Relaxed structures: Fm-3m Pb(100) on I4/mcm Nb5Ge3(110)

3 cells of Pb(100) on 1 of Nb5Ge3(110), with [001] along [001]; the film is strained by +3.2% and −3.5% in the plane and +0.4% along its normal. The learned potential PET-MAD placed the film on the substrate, for up to three pairs of terminations. DFT then relaxed up to 6 Å on each side of the interface, with the rest of the substrate held and the rest of the film rigid, and the same atoms of each slab alone.

The interface (Ge12Nb20Pb15), relaxed in r2SCAN+rVV10:
47
Lattice="5.123 0 0 2.5615 7.1854 0 0 0 38.4" pbc="T T F"
Ge 1.284 0.003 6.522
Ge 3.842 0.001 6.526
Nb 2.566 2.117 7.579
Ge 5.125 3.591 7.644
Nb 2.567 5.07 7.579
Nb 5.124 1.068 8.678
Nb 5.127 6.114 8.678
Ge 2.558 1.217 10.088
Nb 3.849 3.592 10.071
Nb 6.392 3.594 10.07
Ge 2.56 5.97 10.09
Nb 5.121 1.051 11.545
Nb 5.122 6.137 11.544
Ge 5.123 3.593 12.461
Nb 2.562 2.142 12.626
Nb 2.562 5.044 12.626
Ge 1.281 0 13.677
Ge 3.842 0 13.677
Nb 5.137 2.127 14.727
Nb 5.108 5.062 14.726
Ge 2.561 3.595 14.875
Nb 2.553 1.057 15.836
Nb 2.569 6.136 15.833
Ge 5.125 1.232 17.284
Nb 1.282 3.597 17.251
Nb 3.839 3.599 17.252
Ge 5.117 5.968 17.281
Nb 2.558 1.048 18.713
Nb 2.558 6.145 18.684
Ge 2.56 3.607 19.639
Nb 5.132 2.206 19.754
Nb 5.113 5.018 19.751
Pb 2.552 6.092 21.625
Pb 2.568 1.213 21.659
Pb 5.117 3.645 22.361
Pb 2.546 3.674 24.546
Pb 5.09 1.22 24.576
Pb 5.104 6.112 24.571
Pb 2.533 1.274 26.945
Pb 5.094 3.669 26.945
Pb 2.533 6.064 26.945
Pb 5.095 1.273 29.516
Pb 2.534 3.668 29.516
Pb 5.095 6.063 29.516
Pb 2.538 1.272 31.896
Pb 5.099 3.667 31.896
Pb 2.538 6.062 31.896

The strained slab of Fm-3m Pb(100) alone (Pb15), relaxed in r2SCAN+rVV10:
15
Lattice="5.123 0 0 2.5615 7.1854 0 0 0 23.04" pbc="T T F"
Pb 2.536 1.306 6.644
Pb 5.096 3.698 6.638
Pb 2.523 6.092 6.642
Pb 5.101 1.302 9.017
Pb 2.539 3.697 9.017
Pb 5.096 6.089 9.016
Pb 2.526 1.311 11.511
Pb 5.087 3.706 11.511
Pb 2.526 6.101 11.511
Pb 5.089 1.31 14.082
Pb 2.527 3.706 14.082
Pb 5.089 6.101 14.082
Pb 2.531 1.31 16.462
Pb 5.092 3.705 16.462
Pb 2.531 6.1 16.462

The interface (Ge12Nb20Pb15), relaxed in r2SCAN+rVV10:
47
Lattice="5.123 0 0 2.5615 7.1854 0 0 0 40.32" pbc="T T F"
Ge 6.402 7.185 7.336
Nb 2.54 2.125 8.286
Ge 5.131 3.591 8.309
Nb 2.589 5.061 8.29
Nb 5.203 1.058 9.365
Nb 5.054 6.125 9.364
Nb 3.851 3.6 10.733
Nb 6.397 3.585 10.738
Ge 2.595 1.219 10.777
Ge 2.528 5.967 10.778
Nb 5.128 1.053 12.214
Nb 5.115 6.134 12.214
Ge 5.123 3.593 13.138
Nb 2.562 2.142 13.303
Nb 2.562 5.044 13.303
Ge 1.281 0 14.354
Ge 3.842 0 14.354
Nb 5.123 2.142 15.405
Nb 5.123 5.044 15.405
Ge 2.562 3.593 15.57
Nb 2.551 1.053 16.517
Nb 2.558 6.138 16.512
Nb 3.831 3.587 17.947
Nb 6.396 3.599 17.93
Ge 5.091 5.965 17.939
Ge 5.153 1.224 17.972
Nb 2.626 1.05 19.38
Nb 2.486 6.12 19.383
Ge 2.518 3.584 20.373
Nb 5.108 5.012 20.411
Nb 5.09 2.161 20.484
Ge 3.841 7.167 21.364
Pb 6.419 6.951 22.453
Pb 4.099 4.292 23.129
Pb 1.549 2.274 23.21
Pb 6.636 4.744 25.571
Pb 4.087 7.005 25.616
Pb 4.162 2.156 25.662
Pb 1.539 2.178 28.003
Pb 4.1 4.573 28.003
Pb 6.662 6.968 28.003
Pb 4.101 2.178 30.574
Pb 6.663 4.573 30.574
Pb 4.101 6.968 30.574
Pb 1.544 2.177 32.954
Pb 4.105 4.572 32.954
Pb 6.667 6.967 32.954

The interface (Ge12Nb20Pb15), relaxed in r2SCAN+rVV10:
47
Lattice="5.123 0 0 2.5615 7.1854 0 0 0 38.4" pbc="T T F"
Ge 5.13 3.59 6.542
Nb 2.567 2.214 6.618
Nb 2.564 4.957 6.63
Nb 5.126 1.072 7.624
Nb 5.131 6.115 7.619
Ge 2.559 1.214 9.041
Nb 3.845 3.592 8.995
Nb 6.4 3.592 8.998
Ge 2.559 5.972 9.042
Nb 5.121 1.053 10.459
Nb 5.122 6.134 10.459
Ge 5.123 3.593 11.397
Nb 2.562 2.142 11.561
Nb 2.562 5.044 11.561
Ge 1.281 0 12.613
Ge 3.842 0 12.613
Nb 5.123 2.142 13.664
Nb 5.123 5.044 13.664
Ge 2.562 3.593 13.828
Nb 2.538 1.051 14.767
Nb 2.562 6.134 14.765
Ge 5.107 1.227 16.221
Nb 3.821 3.594 16.23
Nb 6.385 3.594 16.189
Ge 5.112 5.963 16.225
Nb 2.533 1.069 17.627
Nb 2.552 6.122 17.611
Ge 2.487 3.603 18.639
Nb 5.141 2.14 18.741
Nb 5.111 5.046 18.747
Ge 3.831 0.055 19.735
Ge 3.822 7.118 19.753
Pb 3.836 3.577 21.313
Pb 1.152 1.577 22.026
Pb 6.247 5.627 22.029
Pb 3.781 1.112 24.385
Pb 3.785 6.048 24.356
Pb 6.385 3.594 24.698
Pb 1.188 1.2 26.885
Pb 3.75 3.595 26.885
Pb 6.311 5.99 26.885
Pb 3.751 1.199 29.456
Pb 6.313 3.595 29.456
Pb 3.751 5.99 29.456
Pb 1.194 1.199 31.836
Pb 3.755 3.594 31.836
Pb 6.317 5.989 31.836
